Relaxed structures from a DFT study of Ru(EtCp)2 adsorbed on fluorinated α-Al2O3(0001), with 15.3 bridging F per nm²

They can include metastable forms and reference structures, such as a clean host or a free molecule. Learned potentials proposed many of the starting structures, and made any amorphous part.

The free adsorbate (C14H18Ru), relaxed in r2SCAN+rVV10:
33
C14H18Ru
Ru -0.479 -0.616 0.876
C 0.052 -2.379 -0.287
C 1.086 -1.398 -0.437
C 1.575 -0.792 -1.715
C 0.541 -0.789 -2.834
C 1.629 -1.161 0.867
C 0.94 -1.986 1.807
C -0.037 -2.74 1.092
H -0.559 -2.778 -1.082
H 1.91 0.23 -1.515
H 2.465 -1.341 -2.048
H 0.283 -1.805 -3.137
H 0.92 -0.269 -3.714
H -0.376 -0.297 -2.507
H 2.433 -0.477 1.095
H 1.126 -2.032 2.869
H -0.724 -3.456 1.516
C -0.878 1.316 1.8
C -1.057 1.435 0.383
C -0.345 2.375 -0.539
C 1.028 2.809 -0.04
C -2.112 0.539 0.018
C -2.579 -0.123 1.194
C -1.813 0.358 2.298
H -0.157 1.856 2.393
H -0.252 1.902 -1.521
H -0.971 3.263 -0.69
H 1.652 1.939 0.171
H 0.949 3.392 0.879
H 1.534 3.428 -0.781
H -2.495 0.397 -0.982
H -3.37 -0.856 1.24
H -1.921 0.053 3.327

A slab (Al42C14F42H18O42Ru), relaxed in r2SCAN+rVV10 with the first 28 atoms held:
159
Lattice="12.5758 0 0 -6.2879 10.891 0 0 0 30" pbc="T T F"
F 10.91 0.639 5
F 1.387 1.123 5.001
F 3.873 1.349 5.001
F 6.419 2.195 5.001
F 9.472 2.679 5
F -0.618 2.905 5
F 1.928 3.751 5
F 4.981 4.235 5
F 7.466 4.461 5
F -2.563 5.307 5
F 0.489 5.791 5
F 2.975 6.017 5
F 5.521 6.863 5
F -4.002 7.347 5
F -1.516 7.573 5
F 1.03 8.419 5.001
F 4.082 8.903 5
F 6.568 9.129 5
F -3.462 9.975 5
F -0.409 10.459 5
F 2.077 10.684 5
Al 5.391 1.038 5.824
Al 0.899 2.593 5.824
Al 8.984 4.149 5.824
Al 4.492 5.705 5.824
Al 0.001 7.261 5.824
Al -4.49 8.817 5.824
Al 3.594 10.373 5.824
Al 2.696 0.519 6.153
Al 10.78 2.075 6.152
Al 6.289 3.631 6.152
Al 1.797 5.187 6.151
Al -2.694 6.742 6.152
Al 5.391 8.299 6.152
Al 0.899 9.854 6.153
O 4.28 0.076 7.066
O 6.778 0.556 7.066
O 9.605 0.924 7.066
O -0.212 1.632 7.066
O 2.286 2.112 7.065
O 5.114 2.48 7.065
O 7.873 3.188 7.066
O 10.371 3.668 7.066
O 0.621 4.036 7.065
O 3.381 4.745 7.064
O 5.88 5.224 7.066
O 8.707 5.592 7.066
O -1.11 6.3 7.065
O 1.388 6.78 7.065
O 4.215 7.148 7.065
O 6.975 7.856 7.066
O -3.103 8.336 7.066
O -0.277 8.704 7.066
O 2.483 9.412 7.066
O 4.982 9.892 7.066
O -4.768 10.259 7.066
Al 0.001 0 7.882
Al 8.085 1.556 7.882
Al 3.594 3.113 7.877
Al -0.898 4.668 7.88
Al 7.187 6.224 7.881
Al 2.696 7.78 7.881
Al -1.796 9.336 7.881
Al 5.391 1.038 8.425
Al 0.898 2.593 8.424
Al 8.984 4.149 8.426
Al 4.493 5.707 8.425
Al 0 7.263 8.425
Al -4.491 8.817 8.426
Al 3.594 10.373 8.427
O 8.362 0.114 9.243
O 11.189 0.483 9.243
O 1.112 0.962 9.241
O 3.869 1.669 9.239
O 6.698 2.039 9.241
O 9.197 2.518 9.243
O -0.622 3.225 9.241
O 2.205 3.595 9.237
O 4.706 4.074 9.239
O 7.464 4.781 9.242
O -2.286 5.151 9.242
O 0.213 5.63 9.238
O 2.972 6.338 9.239
O 5.799 6.707 9.242
O 8.299 7.185 9.242
O -1.52 7.893 9.242
O 1.307 8.263 9.241
O 3.808 8.741 9.243
O 6.566 9.448 9.243
O -3.184 9.818 9.242
O -0.684 10.297 9.242
Al 2.695 0.52 10.158
Al 10.781 2.075 10.164
Al 6.29 3.632 10.161
Al 1.795 5.188 10.154
Al -2.694 6.743 10.163
Al 5.391 8.298 10.165
Al 0.899 9.854 10.164
Al 0.001 0 10.478
Al 8.086 1.557 10.478
Al 3.593 3.113 10.47
Al -0.898 4.669 10.476
Al 7.188 6.224 10.477
Al 2.696 7.781 10.477
Al -1.796 9.336 10.478
F 7.055 0.403 11.31
F 9.6 1.244 11.312
F -0.483 1.469 11.312
F 2.563 1.961 11.307
F 5.107 2.8 11.301
F 7.596 3.023 11.313
F -1.924 3.514 11.313
F 0.62 4.349 11.301
F 3.106 4.584 11.3
F 6.157 5.069 11.311
F 8.702 5.91 11.312
F -1.382 6.137 11.31
F 1.664 6.624 11.304
F 4.21 7.463 11.311
F 6.702 7.692 11.313
F -2.827 8.181 11.309
F -0.283 9.024 11.313
F 2.209 9.248 11.311
F 5.261 9.736 11.313
F -4.77 10.58 11.312
F -2.277 10.813 11.305
H 5.558 1.428 13.219
H 4.341 4.92 13.294
H 1.958 3.495 13.525
H 2.886 0.879 13.624
H -2.177 9.539 13.725
H 1.219 5.89 13.761
H -3.928 9.364 13.917
H -0.137 4.783 14.01
C 5.529 1.42 14.297
C 4.261 4.838 14.366
C 0.825 5.108 14.412
C -3.024 9.776 14.372
C 1.805 3.936 14.514
C 3.146 0.398 14.572
H 7.552 2.195 14.871
C 4.416 0.99 15.09
H 1.373 3.149 15.139
C 3.121 4.352 15.087
H 6.241 5.616 15.067
C 6.585 1.821 15.171
H 2.329 0.618 15.265
C 5.269 5.214 15.306
H -2.858 9.27 15.325
H 0.649 5.55 15.395
Ru 4.841 3.085 15.527
C 4.802 1.124 16.463
C 6.134 1.637 16.515
C 3.438 4.443 16.482
C 4.759 4.97 16.617
H 4.184 0.876 17.314
H 2.782 4.159 17.291
H 6.7 1.848 17.409
H 5.279 5.153 17.545

A slab (Al42C14F42H18O42Ru), relaxed in r2SCAN+rVV10 with the first 28 atoms held:
159
Lattice="12.5758 0 0 -6.2879 10.891 0 0 0 30" pbc="T T F"
F 10.91 0.639 5
F 1.387 1.123 5.001
F 3.873 1.349 5.001
F 6.419 2.195 5.001
F 9.472 2.679 5
F -0.618 2.905 5
F 1.928 3.751 5
F 4.981 4.235 5
F 7.466 4.461 5
F -2.563 5.307 5
F 0.489 5.791 5
F 2.975 6.017 5
F 5.521 6.863 5
F -4.002 7.347 5
F -1.516 7.573 5
F 1.03 8.419 5.001
F 4.082 8.903 5
F 6.568 9.129 5
F -3.462 9.975 5
F -0.409 10.459 5
F 2.077 10.684 5
Al 5.391 1.038 5.824
Al 0.899 2.593 5.824
Al 8.984 4.149 5.824
Al 4.492 5.705 5.824
Al 0.001 7.261 5.824
Al -4.49 8.817 5.824
Al 3.594 10.373 5.824
Al 2.696 0.519 6.153
Al 10.78 2.074 6.152
Al 6.289 3.631 6.153
Al 1.797 5.186 6.152
Al -2.694 6.742 6.152
Al 5.39 8.298 6.152
Al 0.899 9.854 6.153
O 4.28 0.076 7.066
O 6.778 0.556 7.066
O 9.604 0.924 7.066
O -0.212 1.632 7.066
O 2.287 2.112 7.066
O 5.114 2.48 7.066
O 7.873 3.188 7.066
O 10.371 3.667 7.065
O 0.622 4.035 7.066
O 3.382 4.744 7.066
O 5.88 5.224 7.065
O 8.707 5.591 7.064
O -1.109 6.3 7.065
O 1.389 6.779 7.066
O 4.215 7.148 7.066
O 6.974 7.856 7.065
O -3.103 8.336 7.065
O -0.276 8.704 7.065
O 2.483 9.412 7.066
O 4.982 9.891 7.066
O -4.768 10.259 7.066
Al 0 0 7.881
Al 8.085 1.556 7.883
Al 3.594 3.112 7.881
Al -0.898 4.667 7.881
Al 7.187 6.224 7.879
Al 2.696 7.78 7.881
Al -1.795 9.336 7.879
Al 5.391 1.038 8.426
Al 0.899 2.593 8.425
Al 8.983 4.148 8.425
Al 4.493 5.705 8.425
Al 0.002 7.261 8.425
Al -4.491 8.818 8.425
Al 3.593 10.373 8.426
O 8.362 0.112 9.244
O 11.188 0.482 9.242
O 1.112 0.962 9.243
O 3.871 1.668 9.243
O 6.697 2.038 9.243
O 9.196 2.516 9.241
O -0.621 3.224 9.241
O 2.207 3.593 9.24
O 4.706 4.073 9.242
O 7.462 4.781 9.239
O -2.284 5.149 9.238
O 0.215 5.628 9.242
O 2.973 6.336 9.241
O 5.799 6.707 9.241
O 8.298 7.185 9.237
O -1.52 7.893 9.238
O 1.308 8.261 9.241
O 3.808 8.741 9.242
O 6.565 9.449 9.242
O -3.184 9.819 9.242
O -0.684 10.296 9.242
Al 2.696 0.519 10.164
Al 10.779 2.074 10.16
Al 6.29 3.631 10.163
Al 1.799 5.185 10.158
Al -2.693 6.742 10.152
Al 5.391 8.299 10.163
Al 0.899 9.853 10.163
Al 0.001 0.001 10.477
Al 8.084 1.555 10.481
Al 3.595 3.112 10.477
Al -0.898 4.667 10.479
Al 7.186 6.225 10.473
Al 2.697 7.78 10.476
Al -1.797 9.335 10.474
F 7.054 0.399 11.312
F 9.601 1.242 11.311
F -0.487 1.469 11.312
F 2.567 1.957 11.312
F 5.11 2.8 11.311
F 7.601 3.027 11.31
F -1.931 3.512 11.304
F 0.62 4.349 11.306
F 3.108 4.581 11.31
F 6.16 5.07 11.31
F 8.707 5.903 11.295
F -1.383 6.141 11.305
F 1.665 6.624 11.307
F 4.212 7.465 11.31
F 6.705 7.695 11.307
F -2.831 8.179 11.304
F -0.283 9.014 11.305
F 2.208 9.246 11.313
F 5.26 9.737 11.312
F -4.773 10.579 11.312
F -2.282 10.801 11.313
H 9.195 4.549 13.219
H 0.297 5.878 13.257
H 7.223 6.03 13.612
H -1.605 7.817 13.558
H 10.714 2.395 13.783
H -3.904 7.012 13.858
H 0.602 8.992 13.912
H -0.76 10.103 14.099
C 9.424 4.179 14.205
C 0.177 5.85 14.327
C 7.747 6.669 14.326
C 10.229 3.036 14.503
H 7.117 7.539 14.516
C -0.274 9.221 14.522
C -1.231 8.027 14.563
H 1.369 4.052 14.931
C -0.568 6.799 15.097
C 0.754 4.892 15.214
H -2.103 8.271 15.178
C 8.965 4.746 15.437
Ru -1.418 4.8 15.394
H 0.075 9.474 15.525
C 8.03 5.906 15.612
C 10.268 2.886 15.922
H 7.084 5.531 16.02
H 8.437 6.582 16.37
H 10.793 2.114 16.465
C 9.496 3.941 16.495
C 0.371 5.245 16.545
C -0.44 6.42 16.471
H -0.884 6.94 17.308
H 0.645 4.718 17.446
H 9.327 4.104 17.55

A slab (Al42C14F42H18O42Ru), relaxed in r2SCAN+rVV10 with the first 28 atoms held:
159
Lattice="12.5758 0 0 -6.2879 10.891 0 0 0 30" pbc="T T F"
F 10.91 0.639 5
F 1.387 1.123 5.001
F 3.873 1.349 5.001
F 6.419 2.195 5.001
F 9.472 2.679 5
F -0.618 2.905 5
F 1.928 3.751 5
F 4.981 4.235 5
F 7.466 4.461 5
F -2.563 5.307 5
F 0.489 5.791 5
F 2.975 6.017 5
F 5.521 6.863 5
F -4.002 7.347 5
F -1.516 7.573 5
F 1.03 8.419 5.001
F 4.082 8.903 5
F 6.568 9.129 5
F -3.462 9.975 5
F -0.409 10.459 5
F 2.077 10.684 5
Al 5.391 1.038 5.824
Al 0.899 2.593 5.824
Al 8.984 4.149 5.824
Al 4.492 5.705 5.824
Al 0.001 7.261 5.824
Al -4.49 8.817 5.824
Al 3.594 10.373 5.824
Al 2.696 0.519 6.153
Al 10.78 2.075 6.152
Al 6.289 3.631 6.153
Al 1.798 5.186 6.152
Al -2.694 6.742 6.152
Al 5.39 8.298 6.152
Al 0.899 9.854 6.153
O 4.28 0.076 7.066
O 6.778 0.556 7.066
O 9.605 0.924 7.066
O -0.211 1.632 7.065
O 2.287 2.112 7.066
O 5.114 2.48 7.066
O 7.873 3.188 7.066
O 10.371 3.668 7.065
O 0.622 4.036 7.065
O 3.382 4.744 7.066
O 5.88 5.224 7.066
O 8.707 5.592 7.066
O -1.11 6.3 7.066
O 1.389 6.78 7.066
O 4.215 7.148 7.066
O 6.975 7.856 7.066
O -3.103 8.336 7.066
O -0.276 8.704 7.066
O 2.483 9.411 7.066
O 4.982 9.891 7.066
O -4.768 10.259 7.066
Al 0.001 0 7.881
Al 8.085 1.556 7.881
Al 3.594 3.112 7.882
Al -0.897 4.668 7.879
Al 7.187 6.224 7.882
Al 2.696 7.779 7.881
Al -1.796 9.336 7.882
Al 5.391 1.038 8.427
Al 0.9 2.593 8.424
Al 8.983 4.15 8.425
Al 4.493 5.705 8.426
Al 0.001 7.262 8.425
Al -4.491 8.817 8.426
Al 3.593 10.372 8.425
O 8.361 0.112 9.242
O 11.19 0.481 9.24
O 1.112 0.961 9.242
O 3.87 1.669 9.243
O 6.697 2.038 9.243
O 9.197 2.517 9.24
O -0.62 3.224 9.239
O 2.206 3.594 9.24
O 4.706 4.073 9.242
O 7.464 4.781 9.243
O -2.286 5.15 9.242
O 0.214 5.629 9.24
O 2.972 6.338 9.24
O 5.799 6.706 9.243
O 8.299 7.185 9.242
O -1.519 7.893 9.242
O 1.307 8.262 9.243
O 3.807 8.741 9.243
O 6.565 9.447 9.243
O -3.184 9.818 9.243
O -0.684 10.297 9.244
Al 2.695 0.519 10.162
Al 10.781 2.072 10.155
Al 6.289 3.631 10.166
Al 1.799 5.187 10.156
Al -2.694 6.744 10.162
Al 5.39 8.298 10.165
Al 0.899 9.854 10.165
Al 8.085 1.555 10.477
Al 3.594 3.113 10.479
Al -0.898 4.668 10.474
Al 7.185 6.224 10.478
Al 2.695 7.78 10.478
Al -1.796 9.336 10.479
Al -6.286 10.89 10.477
F 7.058 0.401 11.313
F 9.603 1.238 11.303
F -0.484 1.468 11.31
F 2.559 1.959 11.307
F 5.108 2.798 11.313
F 7.603 3.024 11.311
F -1.923 3.507 11.304
F 0.62 4.351 11.304
F 3.11 4.587 11.304
F 6.159 5.068 11.312
F 8.702 5.913 11.309
F -1.382 6.137 11.307
F 1.664 6.623 11.308
F 4.21 7.465 11.311
F 6.701 7.693 11.312
F -2.824 8.181 11.312
F -0.282 9.022 11.313
F 2.209 9.248 11.313
F 5.259 9.737 11.312
F -4.772 10.579 11.313
F -2.283 10.806 11.312
H 9.307 4.313 13.06
H 0.137 5.752 13.389
H 0.512 2.99 13.485
H 10.631 1.932 13.747
H 2.79 4.012 13.837
H 2.854 2.246 13.965
H 9.025 1.343 14.122
C 9.229 4.327 14.134
C 2.454 3.154 14.422
C 0.925 3.111 14.491
C 0.064 5.578 14.451
C 9.9 1.844 14.557
H 8.547 6.418 14.563
C 8.82 5.44 14.929
C 9.502 3.219 14.998
H 0.609 2.235 15.065
C 0.367 4.347 15.119
H -0.614 7.566 15.231
H 10.832 0.028 15.285
H 2.884 3.249 15.421
C -0.326 6.544 15.428
Ru -1.723 4.87 15.483
C 10.466 0.979 15.675
H 11.294 1.487 16.175
C 9.256 3.663 16.338
C 8.838 5.029 16.296
H 9.708 0.759 16.429
C 0.165 4.571 16.52
C -0.263 5.921 16.711
H 8.58 5.639 17.148
H 9.369 3.067 17.231
H 0.316 3.837 17.298
H -0.495 6.387 17.656

A slab (Al42C14F42H18O42Ru), relaxed in r2SCAN+rVV10 with the first 28 atoms held:
159
Lattice="12.5758 0 0 -6.2879 10.891 0 0 0 30" pbc="T T F"
F 10.91 0.639 5
F 1.387 1.123 5.001
F 3.873 1.349 5.001
F 6.419 2.195 5.001
F 9.472 2.679 5
F -0.618 2.905 5
F 1.928 3.751 5
F 4.981 4.235 5
F 7.466 4.461 5
F -2.563 5.307 5
F 0.489 5.791 5
F 2.975 6.017 5
F 5.521 6.863 5
F -4.002 7.347 5
F -1.516 7.573 5
F 1.03 8.419 5.001
F 4.082 8.903 5
F 6.568 9.129 5
F -3.462 9.975 5
F -0.409 10.459 5
F 2.077 10.684 5
Al 5.391 1.038 5.824
Al 0.899 2.593 5.824
Al 8.984 4.149 5.824
Al 4.492 5.705 5.824
Al 0.001 7.261 5.824
Al -4.49 8.817 5.824
Al 3.594 10.373 5.824
Al 2.696 0.519 6.153
Al 10.78 2.075 6.153
Al 6.289 3.631 6.153
Al 1.797 5.186 6.152
Al -2.694 6.742 6.152
Al 5.391 8.298 6.152
Al 0.899 9.854 6.153
O 4.28 0.076 7.067
O 6.778 0.556 7.066
O 9.605 0.924 7.066
O -0.212 1.631 7.066
O 2.287 2.111 7.066
O 5.113 2.48 7.066
O 7.873 3.188 7.066
O 10.371 3.668 7.065
O 0.622 4.035 7.065
O 3.382 4.744 7.065
O 5.88 5.224 7.066
O 8.707 5.592 7.066
O -1.11 6.3 7.065
O 1.388 6.78 7.065
O 4.216 7.148 7.065
O 6.975 7.856 7.066
O -3.102 8.336 7.066
O -0.277 8.704 7.066
O 2.483 9.412 7.066
O 4.982 9.891 7.066
O -4.767 10.259 7.066
Al 0.001 0 7.881
Al 8.085 1.556 7.882
Al 3.593 3.112 7.881
Al -0.897 4.668 7.88
Al 7.187 6.224 7.882
Al 2.696 7.78 7.879
Al -1.796 9.336 7.882
Al 5.39 1.038 8.427
Al 0.898 2.592 8.425
Al 8.984 4.149 8.426
Al 4.493 5.704 8.425
Al 0 7.262 8.425
Al -4.489 8.816 8.426
Al 3.593 10.373 8.426
O 8.361 0.113 9.242
O 11.188 0.482 9.243
O 1.112 0.961 9.242
O 3.87 1.668 9.244
O 6.697 2.038 9.242
O 9.197 2.517 9.243
O -0.623 3.223 9.239
O 2.207 3.593 9.238
O 4.706 4.072 9.242
O 7.464 4.78 9.243
O -2.286 5.151 9.243
O 0.214 5.629 9.238
O 2.971 6.337 9.238
O 5.8 6.705 9.24
O 8.299 7.185 9.243
O -1.519 7.892 9.243
O 1.307 8.263 9.241
O 3.807 8.741 9.24
O 6.566 9.448 9.241
O -3.184 9.817 9.243
O -0.684 10.297 9.243
Al 2.695 0.518 10.164
Al 10.78 2.075 10.165
Al 6.289 3.631 10.163
Al 1.799 5.186 10.155
Al -2.693 6.742 10.165
Al 5.392 8.298 10.156
Al 0.899 9.855 10.164
Al 0 -0.001 10.477
Al 8.086 1.557 10.478
Al 3.593 3.113 10.478
Al -0.899 4.666 10.473
Al 7.188 6.223 10.479
Al 2.692 7.78 10.474
Al -1.795 9.336 10.478
F 7.057 0.401 11.312
F 9.6 1.242 11.312
F -0.483 1.468 11.312
F 2.562 1.958 11.312
F 5.108 2.796 11.311
F 7.598 3.025 11.312
F -1.925 3.512 11.31
F 0.622 4.343 11.289
F 3.109 4.585 11.303
F 6.155 5.068 11.31
F 8.703 5.91 11.312
F -1.378 6.135 11.312
F 1.664 6.624 11.307
F 4.212 7.457 11.297
F 6.698 7.691 11.311
F -2.822 8.18 11.314
F -0.28 9.022 11.313
F 2.211 9.249 11.309
F 5.258 9.733 11.31
F -4.774 10.578 11.312
F -2.283 10.804 11.312
H 4.223 6.069 13.233
H 1.202 2.985 13.371
H 0.558 5.619 13.44
H 3.936 8.497 13.585
H 4.884 3.522 13.795
H 2.334 7.86 13.972
C 4.297 5.643 14.22
C 1.053 3.585 14.255
C 0.71 4.973 14.29
C 3.175 8.438 14.364
C 4.644 4.289 14.515
H 2.831 9.454 14.565
H -1.803 6.673 15.204
Ru 2.636 4.697 15.273
C 4.069 6.336 15.453
H 0.552 7.5 15.484
C 1.157 3.128 15.604
C 3.734 7.785 15.624
C 0.601 5.382 15.658
H 1.403 2.125 15.916
C 4.634 4.133 15.935
H 4.636 8.325 15.937
C 0.154 6.723 16.142
C -1.372 6.828 16.195
H 3.021 7.886 16.447
H 4.857 3.227 16.476
C 0.877 4.232 16.465
C 4.279 5.392 16.51
H -1.687 7.81 16.554
H -1.791 6.071 16.86
H 0.575 6.907 17.135
H 0.871 4.211 17.545
H 4.188 5.604 17.565

The free adsorbate (C14H18Ru), relaxed in r2SCAN+rVV10:
33
C14H18Ru
Ru 1.054 0.409 0.441
C 0.455 2.133 -0.742
C -0.674 1.663 0.004
C -1.992 1.241 -0.558
C -2.957 2.419 -0.7
C -0.339 1.782 1.392
C 0.983 2.314 1.498
C 1.475 2.532 0.175
H 0.517 2.178 -1.82
H -1.835 0.771 -1.533
H -2.433 0.477 0.089
H -3.143 2.887 0.268
H -3.915 2.096 -1.112
H -2.543 3.182 -1.362
H -0.984 1.515 2.216
H 1.515 2.518 2.414
H 2.444 2.929 -0.085
C 1.004 -1.564 1.353
C 0.635 -1.678 -0.026
C -0.634 -2.259 -0.556
C -0.53 -3.773 -0.756
C 1.757 -1.233 -0.799
C 2.802 -0.847 0.095
C 2.335 -1.052 1.429
H 0.376 -1.827 2.191
H -1.451 -2.033 0.135
H -0.886 -1.778 -1.505
H -0.304 -4.273 0.188
H 0.268 -4.017 -1.459
H -1.463 -4.185 -1.144
H 1.8 -1.202 -1.878
H 3.773 -0.469 -0.187
H 2.891 -0.856 2.333
